Relaxed structures: Ni(001) on SrSnO3(001) (orthorhombic perovskite structure)

The metal film is strained to fit the substrate, and the learned potential PET-MAD placed it. DFT then relaxed the substrate's upper half and the film's two nearest planes, with the rest of the film rigid.

The interface (60 Ni, 48 O, 16 Sn and 16 Sr atoms), relaxed in r2SCAN+rVV10:
140
Lattice="5.7132 0 0 0 16.1325 0 0 0 28.3021" pbc="T T F"
O 4.584 0.073 5.5
O 4.584 3.951 5.5
O 4.584 8.139 5.5
O 4.584 12.017 5.5
O 2.585 6.045 6.09
O 2.585 14.111 6.09
Sr 5.703 6.045 6.175
Sr 5.703 14.111 6.175
Sr 0.027 2.012 6.402
Sr 0.027 10.078 6.402
Sn 2.982 4.079 6.592
Sn 2.982 8.012 6.593
Sn 2.982 12.145 6.592
Sn 2.982 16.078 6.593
O 2.601 2.013 6.692
O 2.601 10.079 6.692
O 1.198 4.247 7.628
O 1.197 7.845 7.628
O 1.198 12.313 7.628
O 1.197 15.911 7.628
O 3.991 4.28 8.316
O 3.99 7.815 8.317
O 3.991 12.346 8.316
O 3.99 15.881 8.317
O 5.606 2.014 8.949
O 5.606 10.08 8.949
Sn 0.018 0.004 9.339
Sn 0.018 4.025 9.338
Sn 0.018 8.07 9.339
Sn 0.018 12.091 9.338
Sr 2.989 2.015 9.396
Sr 2.68 6.046 9.419
Sr 2.989 10.081 9.396
Sr 2.68 14.113 9.419
O 0.127 6.048 9.71
O 0.127 14.114 9.71
O 1.616 0.286 10.606
O 1.616 3.747 10.606
O 1.616 8.352 10.606
O 1.616 11.813 10.606
O 4.522 0.222 11.014
O 4.512 3.785 10.969
O 4.518 8.303 11.006
O 4.524 11.859 11.015
O 2.895 6.061 11.891
O 2.92 14.113 11.906
Sr 0.154 10.072 12.141
Sn 2.878 0.005 12.223
Sr 0.149 2.018 12.156
Sn 2.917 4.045 12.212
Sn 2.885 8.066 12.219
Sn 2.9 12.107 12.225
Sr 5.672 6.032 12.271
Sr 5.621 14.151 12.294
O 2.838 2.029 12.451
O 2.792 10.091 12.468
O 1.266 15.932 13.501
O 1.322 7.739 13.575
O 1.386 12.415 13.607
O 1.438 4.267 13.662
O 4.315 4.386 13.686
O 4.165 7.932 13.832
O 4.128 15.857 13.848
O 4.203 12.318 13.86
O 5.55 2.037 14.559
O 0.289 10.09 14.556
Sr 2.882 2.059 14.856
Sr 2.842 6.055 14.913
Sr 2.9 10.059 14.871
Sr 2.729 14.156 14.931
Sn 5.701 0.108 15.219
Sn 5.654 3.987 15.226
Sn 0.02 8.158 15.204
Sn 0.043 12.049 15.197
O 0.156 14.164 15.521
O 5.564 6.113 15.61
O 1.9 0.329 16.194
O 3.549 3.922 16.283
O 2.277 8.158 16.345
O 3.074 11.824 16.621
Ni 5.008 5.88 17.538
Ni 3.811 8.052 17.528
Ni 0.15 14.405 17.51
Ni 0.279 9.1 17.648
Ni 4.855 11.256 17.574
Ni 1.393 12.273 17.574
Ni 4.846 0.488 17.673
Ni 1.417 1.53 17.656
Ni 3.845 2.667 17.697
Ni 0.421 3.691 17.699
Ni 2.609 4.78 17.69
Ni 1.539 6.973 17.679
Ni 3.658 13.359 17.74
Ni 2.632 15.521 17.673
Ni 2.592 10.191 17.778
Ni 3.229 6.409 19.337
Ni 5.455 7.464 19.331
Ni 5.474 12.859 19.345
Ni 4.291 14.984 19.347
Ni 0.843 16.038 19.338
Ni 3.185 1.032 19.364
Ni 5.477 2.087 19.378
Ni 2.049 3.149 19.382
Ni 4.392 4.289 19.364
Ni 0.943 5.343 19.352
Ni 2.037 8.57 19.384
Ni 4.331 9.619 19.362
Ni 0.821 10.701 19.353
Ni 3.157 11.762 19.431
Ni 1.977 13.925 19.351
Ni 4.89 0.483 21.09
Ni 1.462 1.558 21.09
Ni 3.747 2.634 21.09
Ni 0.32 3.709 21.09
Ni 2.605 4.785 21.09
Ni 4.89 5.86 21.09
Ni 1.462 6.936 21.09
Ni 3.747 8.011 21.09
Ni 0.32 9.087 21.09
Ni 2.605 10.162 21.09
Ni 4.89 11.238 21.09
Ni 1.462 12.313 21.09
Ni 3.747 13.389 21.09
Ni 0.32 14.464 21.09
Ni 2.605 15.54 21.09
Ni 3.176 1.021 22.823
Ni 5.462 2.096 22.823
Ni 2.034 3.171 22.823
Ni 4.319 4.247 22.823
Ni 0.891 5.322 22.823
Ni 3.176 6.398 22.823
Ni 5.462 7.473 22.823
Ni 2.034 8.549 22.823
Ni 4.319 9.624 22.823
Ni 0.891 10.7 22.823
Ni 3.176 11.775 22.823
Ni 5.462 12.851 22.823
Ni 2.034 13.926 22.823
Ni 4.319 15.002 22.823
Ni 0.891 16.078 22.823

The substrate's slab alone (48 O, 16 Sn and 16 Sr atoms), relaxed in r2SCAN+rVV10:
80
Lattice="5.7132 0 0 0 16.1325 0 0 0 28.3021" pbc="T T F"
O 4.584 0.073 5.5
O 4.584 3.951 5.5
O 4.584 8.139 5.5
O 4.584 12.017 5.5
O 2.585 6.045 6.09
O 2.585 14.111 6.09
Sr 5.703 6.045 6.175
Sr 5.703 14.111 6.175
Sr 0.027 2.012 6.402
Sr 0.027 10.078 6.402
Sn 2.982 4.079 6.592
Sn 2.982 8.012 6.593
Sn 2.982 12.145 6.592
Sn 2.982 16.078 6.593
O 2.601 2.013 6.692
O 2.601 10.079 6.692
O 1.198 4.247 7.628
O 1.197 7.845 7.628
O 1.198 12.313 7.628
O 1.197 15.911 7.628
O 3.991 4.28 8.316
O 3.99 7.815 8.317
O 3.991 12.346 8.316
O 3.99 15.881 8.317
O 5.606 2.014 8.949
O 5.606 10.08 8.949
Sn 0.018 0.004 9.339
Sn 0.018 4.025 9.338
Sn 0.018 8.07 9.339
Sn 0.018 12.091 9.338
Sr 2.989 2.015 9.396
Sr 2.68 6.046 9.419
Sr 2.989 10.081 9.396
Sr 2.68 14.113 9.419
O 0.127 6.048 9.71
O 0.127 14.114 9.71
O 1.616 0.286 10.606
O 1.616 3.747 10.606
O 1.616 8.352 10.606
O 1.616 11.813 10.606
O 4.481 3.735 10.948
O 4.48 11.799 10.946
O 4.534 0.196 11.063
O 4.534 8.261 11.065
O 2.769 6.048 11.869
O 2.773 14.115 11.867
Sr 0.141 2.01 12.222
Sn 2.878 4.024 12.229
Sr 5.696 6.029 12.196
Sr 0.14 10.08 12.222
Sn 2.878 12.091 12.229
Sr 5.696 14.092 12.196
Sn 2.9 8.054 12.261
Sn 2.902 16.12 12.26
O 2.888 2.008 12.612
O 2.887 10.075 12.613
O 1.174 7.896 13.296
O 1.176 15.959 13.296
O 4.287 4.516 13.535
O 4.291 12.58 13.53
O 1.418 4.146 13.766
O 1.416 12.221 13.762
O 4.087 15.867 14.049
O 4.086 7.803 14.052
O 5.619 2.006 14.839
O 5.631 10.075 14.846
Sn 0.183 8.002 15.034
Sn 0.181 16.071 15.034
Sn 5.456 4.053 15.06
Sn 5.453 12.121 15.064
Sr 2.86 1.988 15.164
Sr 2.852 10.055 15.165
Sr 2.791 5.979 15.34
Sr 2.786 14.046 15.336
O 0.18 5.99 15.457
O 0.172 14.058 15.465
O 1.755 0.11 16.157
O 3.89 3.925 16.225
O 1.757 8.171 16.157
O 3.873 11.992 16.22

The substrate's slab alone (48 O, 16 Sn and 16 Sr atoms), relaxed in r2SCAN+rVV10:
80
Lattice="5.7132 0 0 0 16.1325 0 0 0 28.3021" pbc="T T F"
O 4.584 0.073 5.5
O 4.584 3.951 5.5
O 4.584 8.139 5.5
O 4.584 12.017 5.5
O 2.585 6.045 6.09
O 2.585 14.111 6.09
Sr 5.703 6.045 6.175
Sr 5.703 14.111 6.175
Sr 0.027 2.012 6.402
Sr 0.027 10.078 6.402
Sn 2.982 4.079 6.592
Sn 2.982 8.012 6.593
Sn 2.982 12.145 6.592
Sn 2.982 16.078 6.593
O 2.601 2.013 6.692
O 2.601 10.079 6.692
O 1.198 4.247 7.628
O 1.197 7.845 7.628
O 1.198 12.313 7.628
O 1.197 15.911 7.628
O 3.991 4.28 8.316
O 3.99 7.815 8.317
O 3.991 12.346 8.316
O 3.99 15.881 8.317
O 5.606 2.014 8.949
O 5.606 10.08 8.949
Sn 0.018 0.004 9.339
Sn 0.018 4.025 9.338
Sn 0.018 8.07 9.339
Sn 0.018 12.091 9.338
Sr 2.989 2.015 9.396
Sr 2.68 6.046 9.419
Sr 2.989 10.081 9.396
Sr 2.68 14.113 9.419
O 0.127 6.048 9.71
O 0.127 14.114 9.71
O 1.616 0.286 10.606
O 1.616 3.747 10.606
O 1.616 8.352 10.606
O 1.616 11.813 10.606
O 4.492 0.27 11.027
O 4.491 3.758 11.027
O 4.492 8.336 11.027
O 4.491 11.824 11.027
O 2.975 6.048 11.883
O 2.975 14.114 11.883
Sr 0.136 2.015 12.21
Sr 5.533 6.048 12.175
Sr 0.136 10.081 12.21
Sr 5.533 14.114 12.175
Sn 2.871 0.002 12.265
Sn 2.871 4.027 12.266
Sn 2.871 8.069 12.265
Sn 2.871 12.094 12.266
O 2.743 2.015 12.651
O 2.743 10.081 12.651
O 1.129 4.28 13.284
O 1.129 7.816 13.284
O 1.129 12.347 13.284
O 1.129 15.882 13.284
O 4.045 4.252 13.982
O 4.044 7.844 13.983
O 4.045 12.319 13.982
O 4.044 15.91 13.983
O 5.452 2.015 14.905
O 5.452 10.081 14.905
Sn 0.119 4.082 15.008
Sn 0.119 8.014 15.008
Sn 0.119 12.149 15.008
Sn 0.119 16.08 15.008
Sr 2.88 2.015 15.199
Sr 2.88 10.081 15.199
Sr 2.842 6.048 15.44
Sr 2.842 14.114 15.44
O 5.44 6.048 15.517
O 5.44 14.114 15.517
O 1.72 0.078 16.102
O 1.72 3.952 16.102
O 1.72 8.144 16.102
O 1.72 12.018 16.102

The strained film alone (60 Ni atoms), relaxed in r2SCAN+rVV10:
60
Lattice="5.7132 0 0 0 16.1325 0 0 0 28.3021" pbc="T T F"
Ni 1.313 0.146 18.42
Ni 3.598 1.222 18.42
Ni 0.17 2.297 18.42
Ni 2.456 3.372 18.42
Ni 4.741 4.448 18.42
Ni 1.313 5.524 18.42
Ni 3.598 6.599 18.42
Ni 0.17 7.675 18.42
Ni 2.456 8.75 18.42
Ni 4.741 9.825 18.42
Ni 1.313 10.901 18.42
Ni 3.598 11.976 18.42
Ni 0.17 13.052 18.42
Ni 2.456 14.127 18.42
Ni 4.741 15.203 18.42
Ni 5.312 0.684 20.07
Ni 1.884 1.759 20.07
Ni 4.17 2.835 20.07
Ni 0.742 3.91 20.07
Ni 3.027 4.986 20.07
Ni 5.312 6.061 20.07
Ni 1.884 7.137 20.07
Ni 4.17 8.212 20.07
Ni 0.742 9.288 20.07
Ni 3.027 10.363 20.07
Ni 5.312 11.439 20.07
Ni 1.884 12.514 20.07
Ni 4.17 13.59 20.07
Ni 0.742 14.665 20.07
Ni 3.027 15.741 20.07
Ni 1.312 0.145 21.816
Ni 3.597 1.221 21.816
Ni 0.169 2.296 21.816
Ni 2.455 3.372 21.816
Ni 4.74 4.447 21.816
Ni 1.312 5.522 21.816
Ni 3.597 6.598 21.816
Ni 0.169 7.673 21.816
Ni 2.455 8.749 21.816
Ni 4.74 9.824 21.816
Ni 1.312 10.9 21.816
Ni 3.597 11.976 21.816
Ni 0.169 13.051 21.816
Ni 2.455 14.127 21.816
Ni 4.74 15.202 21.816
Ni 5.311 0.683 23.55
Ni 1.883 1.758 23.55
Ni 4.169 2.834 23.55
Ni 0.741 3.909 23.55
Ni 3.026 4.985 23.55
Ni 5.311 6.06 23.55
Ni 1.883 7.136 23.55
Ni 4.169 8.211 23.55
Ni 0.741 9.287 23.55
Ni 3.026 10.362 23.55
Ni 5.311 11.438 23.55
Ni 1.883 12.513 23.55
Ni 4.169 13.589 23.55
Ni 0.741 14.664 23.55
Ni 3.026 15.74 23.55
